Relaxed surfaces of Ca2V3O8 (C2/m)

Miller indices refer to the conventional cell with roughly a = 11.2 Å, b = 6.2 Å, c = 4.9 Å, beta = 111.1°. A slab's termination, or an adsorbate's site, needn't be the most stable one. Unless it was free, the lattice is the bulk crystal's, which may come from another functional.

A (31-1) slab (8 Ca, 32 O and 12 V atoms, net moment 12 μB), relaxed in r2SCAN:
52
Lattice="6.6792 0 0 0.7767 7.8223 0 0 0 26.1019" pbc="T T F"
O 4.678 0.884 7.413
O 1.791 0.255 7.518
O 1.964 2.977 7.897
V 3.285 1.566 8.111
Ca 6.44 2.334 8.481
O 4.271 3.108 8.664
Ca 5.938 6.872 8.758
V 2.841 4.272 8.896
O 1.321 5.618 8.926
O 3.857 5.865 8.962
V 2.485 7.256 8.983
O 0.143 0.443 9.652
O 3.085 0.658 9.695
O 6.515 3.53 10.464
O 2.613 4.06 10.619
V 0.868 5.015 10.883
O 6.296 6.277 10.965
O 2.127 6.605 11.349
V 0.09 0.055 11.534
Ca 3.226 2.052 11.569
Ca 4.188 5.612 11.573
O 5.246 1.044 11.896
O 1.066 1.563 12.144
V 6.349 2.86 12.24
O 4.745 3.625 12.562
O 0.86 4.253 12.609
O 4.517 6.799 13.493
O 7.311 7.427 13.54
V 4.931 0.369 13.862
O 3.534 1.667 13.957
O 6.034 2.185 14.206
Ca 1.374 1.177 14.533
Ca 1.189 5.44 14.528
V 4.51 3.175 14.567
O 3.25 4.447 14.753
O 5.76 4.775 15.137
V 4.509 6.037 15.219
O 2.764 6.992 15.482
O 5.541 7.522 15.638
O 1.515 2.572 16.407
O 4.458 2.787 16.45
V 2.892 3.796 17.119
O 1.52 5.187 17.14
O 4.056 5.434 17.176
V 2.536 6.779 17.206
Ca 6.118 4.179 17.344
O 0.33 0.122 17.438
Ca 4.84 0.896 17.621
V 1.316 1.664 17.991
O 2.637 0.252 18.205
O 2.809 2.975 18.584
O 6.601 2.346 18.689

A (110) slab (4 Ca, 16 O and 6 V atoms, net moment 6 μB), relaxed in r2SCAN:
26
Lattice="4.8629 0 0 -2.0077 6.0382 0 0 0 24.5358" pbc="T T F"
O 1.268 3.502 7.214
O 3.658 0.204 7.706
Ca 3.031 2.364 8.079
V 0.838 4.775 8.182
O -0.872 4.564 8.557
O 1.393 1.288 9.226
V 0.054 0.036 9.434
O 1.552 4.585 9.771
O 3.799 1.512 10.172
V 2.222 1.041 10.952
Ca -0.16 3.503 11.102
O -0.953 5.702 11.205
O 1.708 2.507 11.863
O 3.155 0.651 12.673
O -1.055 3.495 13.331
Ca -1.848 5.694 13.434
V 2.641 2.117 13.584
O 1.063 1.646 14.364
O 1.303 4.612 14.765
V -0.054 3.123 15.102
O 3.47 1.87 15.31
O -1.136 4.633 15.979
V 2.018 4.422 16.354
Ca 1.832 0.794 16.456
O 1.205 2.954 16.83
O 1.588 5.695 17.322

A (111) slab (8 Ca, 32 O and 12 V atoms, net moment 12 μB), relaxed in r2SCAN:
52
Lattice="6.3632 0 0 -1.4629 7.7234 0 0 0 27.6589" pbc="T T F"
O 3.549 5.357 7.556
O 5.162 0.718 8.351
O 1.286 6.891 8.416
V 3.546 4.026 8.641
Ca 1.121 0.771 8.727
O 2.87 2.354 8.91
V 2.9 6.716 8.906
O 5.206 3.482 9.036
V 4.633 1.751 9.727
Ca 0.244 5.175 9.69
O 4.908 6.616 9.728
O 2.593 4.975 9.864
O 2.754 7.672 10.577
O 0.103 1.434 10.651
V 4.618 7.195 11.417
O 4.228 2.433 11.478
O 0.29 4.084 11.63
O 0.069 6.731 11.925
Ca 2.662 4.015 11.961
V -0.353 2.313 12.28
O 4.271 5.591 12.377
Ca 3.145 0.545 12.565
O 5.545 0.533 12.887
V -0.363 5.213 12.944
O 1.515 2.149 13.022
O 5.643 3.243 13.771
O 1.66 4.777 13.888
O -0.575 5.871 14.637
V 1.302 2.807 14.715
O 1.757 7.487 14.772
Ca 4.158 7.475 15.094
O 3.032 2.429 15.282
V 1.293 5.707 15.379
O 0.87 1.289 15.734
Ca 4.641 4.005 15.698
O 0.649 3.936 16.029
V 2.685 0.826 16.241
O 3.074 5.587 16.181
O 0.836 6.586 17.008
O 4.549 0.349 17.082
O 4.71 3.045 17.795
O 2.395 1.404 17.931
V 2.67 6.269 17.932
Ca 0.695 2.845 17.969
O 2.096 4.538 18.623
O 4.433 5.666 18.749
V 4.403 1.304 18.753
Ca -0.181 7.249 18.932
V 3.757 3.994 19.018
O 6.017 1.129 19.243
O 2.141 7.302 19.308
O 3.754 2.663 20.103

A (22-1) slab (10 Ca, 40 O and 15 V atoms, net moment 15 μB), relaxed in r2SCAN:
65
Lattice="6.3632 0 0 -0.2974 9.7949 0 0 0 26.4681" pbc="T T F"
O 3.601 1.868 7.538
Ca 5.995 2.16 7.721
O 5.968 6.66 7.68
O 1.246 8.768 7.742
O 4.975 4.032 8.085
O 2.832 5.166 8.23
V 3.199 3.282 8.418
V -0.178 8.302 8.42
V 4.532 5.794 8.493
O 5.713 0.146 8.679
O 1.315 3.034 8.873
O 4.006 7.598 8.904
Ca 3.085 9.687 8.867
Ca 1.235 5.796 9.786
O 0.16 7.952 10.134
O 3.404 2.865 10.198
O 5.145 5.701 10.171
O 1.852 0.655 10.415
V 0.022 0.049 10.706
V 1.604 2.489 10.656
V 4.364 7.362 10.846
O 4.264 9.138 11.043
O 6.03 1.788 11.233
O 1.048 4.122 11.332
O 2.698 6.786 11.339
Ca 5.024 3.841 11.514
Ca 2.94 0.084 12.546
O 4.824 6.794 12.624
O 0.272 9.588 12.624
O 1.909 2.155 12.727
O 3.354 4.53 12.938
V 1.534 3.878 13.234
V 3.1 6.363 13.18
V -0.031 1.394 13.288
O 6.078 3.226 13.531
O 1.16 5.602 13.741
O 4.608 0.963 13.844
O 2.499 7.963 13.844
Ca 0.129 7.672 13.922
Ca 4.408 3.916 14.954
O 0.37 0.971 15.129
O 2.02 3.635 15.136
O 3.402 5.969 15.235
O 4.871 8.413 15.425
V 5.068 0.394 15.622
V 1.465 5.268 15.812
V 3.046 7.707 15.763
O 1.217 7.102 16.053
O 4.287 2.055 16.297
O 6.028 4.891 16.27
O 2.612 9.6 16.334
Ca 1.833 1.961 16.682
O 5.426 0.159 17.564
O 1.754 4.723 17.595
Ca 6.05 7.865 17.602
O 3.719 7.61 17.789
V 4.899 1.963 17.975
V 2.95 9.249 18.049
V -0.131 4.475 18.05
O 0.237 2.591 18.239
O 4.457 3.725 18.383
Ca 3.437 5.596 18.747
O 1.526 8.784 18.726
O 3.464 1.097 18.788
O 5.831 5.889 18.93

A (31-1) slab (24 Ca, 96 O and 36 V atoms, net moment 36 μB), relaxed in r2SCAN:
156
Lattice="10.8064 0 0 -3.0185 14.5044 0 0 0 26.1019" pbc="T T F"
O 10.072 2.056 7.392
O 5.463 6.891 7.392
O 0.855 11.726 7.392
O 7.625 3.714 7.498
O 3.017 8.549 7.498
O -1.591 13.384 7.498
O 3.518 0.631 7.875
O -1.09 5.466 7.875
O 5.108 10.3 7.875
V 9.605 3.535 8.091
V 4.997 8.37 8.091
V 0.388 13.205 8.091
Ca 1.533 1.779 8.459
Ca 7.731 6.614 8.459
Ca 3.122 11.448 8.459
O 0.595 3.884 8.643
O 6.793 8.719 8.643
O 2.184 13.553 8.643
Ca 9.08 0.44 8.738
Ca 4.471 5.274 8.738
Ca -0.137 10.109 8.738
V 5.062 0.887 8.873
O 6.915 1.251 8.94
O 4.986 2.916 8.903
V 0.453 5.722 8.873
O 2.306 6.086 8.94
O 0.377 7.751 8.903
V 6.652 10.557 8.873
O 8.505 10.921 8.94
O 6.575 12.586 8.903
V 6.974 3.205 8.963
V 2.366 8.04 8.963
V -2.243 12.875 8.963
O 0.426 0.199 9.631
O 6.624 5.033 9.631
O 2.015 9.868 9.631
O 8.811 3.052 9.674
O 4.203 7.887 9.674
O -0.405 12.721 9.674
O 2.45 2.546 10.442
O 8.648 7.381 10.442
O 4.04 12.216 10.442
O 4.752 0.905 10.598
O 0.143 5.739 10.598
O 6.342 10.574 10.598
V 4.238 2.826 10.86
O 4.286 4.603 10.944
V -0.37 7.661 10.86
O -0.322 9.437 10.944
V 5.828 12.495 10.86
O 5.876 14.272 10.944
O 6.257 3.014 11.328
O 1.648 7.848 11.328
O 7.846 12.683 11.328
Ca 9.918 3.911 11.548
V 6.306 4.804 11.514
Ca 5.309 8.746 11.548
V 1.698 9.638 11.514
Ca 0.701 13.581 11.548
V -2.91 14.473 11.514
Ca 6.96 0.836 11.553
Ca 2.352 5.671 11.553
Ca 8.55 10.506 11.553
O -0.226 1.754 11.875
O 5.973 6.588 11.875
O 1.364 11.423 11.875
O 1.874 0.302 12.124
O 8.073 5.137 12.124
O 3.464 9.972 12.124
V 1.851 2.207 12.218
V 8.049 7.042 12.218
V 3.441 11.877 12.218
O 1.298 3.896 12.54
O 7.497 8.731 12.54
O 2.888 13.566 12.54
O 3.68 2.307 12.587
O -0.928 7.142 12.587
O 5.27 11.977 12.587
O 8.046 1.417 13.473
O 5.819 4.663 13.52
O 3.438 6.252 13.473
O 1.211 9.498 13.52
O -1.17 11.087 13.473
O 7.409 14.333 13.52
V 9.875 1.517 13.842
V 5.267 6.352 13.842
V 0.658 11.186 13.842
O 9.852 3.422 13.936
O 5.243 8.257 13.936
O 0.635 13.092 13.936
O 1.145 1.971 14.185
O 7.343 6.805 14.185
O 2.735 11.64 14.185
Ca 4.766 2.888 14.507
V 0.811 3.755 14.546
Ca 8.007 4.648 14.511
Ca 0.157 7.723 14.507
V 7.01 8.59 14.546
Ca 3.398 9.482 14.511
Ca 6.355 12.557 14.507
V 2.401 13.425 14.546
Ca -1.21 14.317 14.511
O 5.469 0.711 14.732
O 0.861 5.545 14.732
O 7.059 10.38 14.732
O 2.832 3.956 15.116
O -1.777 8.791 15.116
O 4.422 13.626 15.116
V 7.488 0.899 15.2
V 2.88 5.733 15.2
V -1.729 10.568 15.2
O 6.974 2.82 15.462
O 2.366 7.654 15.462
O -2.242 12.489 15.462
O 9.276 1.178 15.618
O 4.668 6.013 15.618
O 0.06 10.848 15.618
O 2.915 0.672 16.386
O 0.494 3.526 16.429
O 9.113 5.507 16.386
O 6.692 8.36 16.429
O 4.505 10.342 16.386
O 2.084 13.195 16.429
V 4.752 0.519 17.097
O 4.811 2.473 17.12
V 0.144 5.354 17.097
O 0.203 7.308 17.12
V 6.342 10.189 17.097
O 6.401 12.143 17.12
O 6.741 0.808 17.157
V 6.664 2.837 17.187
O 2.132 5.643 17.157
V 2.056 7.672 17.187
O 8.33 10.478 17.157
V -2.552 12.507 17.187
Ca 2.647 3.285 17.322
Ca 8.845 8.119 17.322
Ca 4.236 12.954 17.322
O 6.523 4.675 17.417
O 1.915 9.51 17.417
O -2.693 14.345 17.417
Ca 10.193 1.945 17.601
Ca 5.585 6.78 17.601
Ca 0.977 11.615 17.601
V 2.121 0.189 17.969
V 8.319 5.024 17.969
V 3.711 9.859 17.969
O 8.208 3.093 18.184
O 3.6 7.928 18.184
O -1.009 12.763 18.184
O 4.101 0.01 18.562
O -0.508 4.845 18.562
O 5.69 9.679 18.562
O 1.654 1.668 18.668
O 7.853 6.503 18.668
O 3.244 11.338 18.668
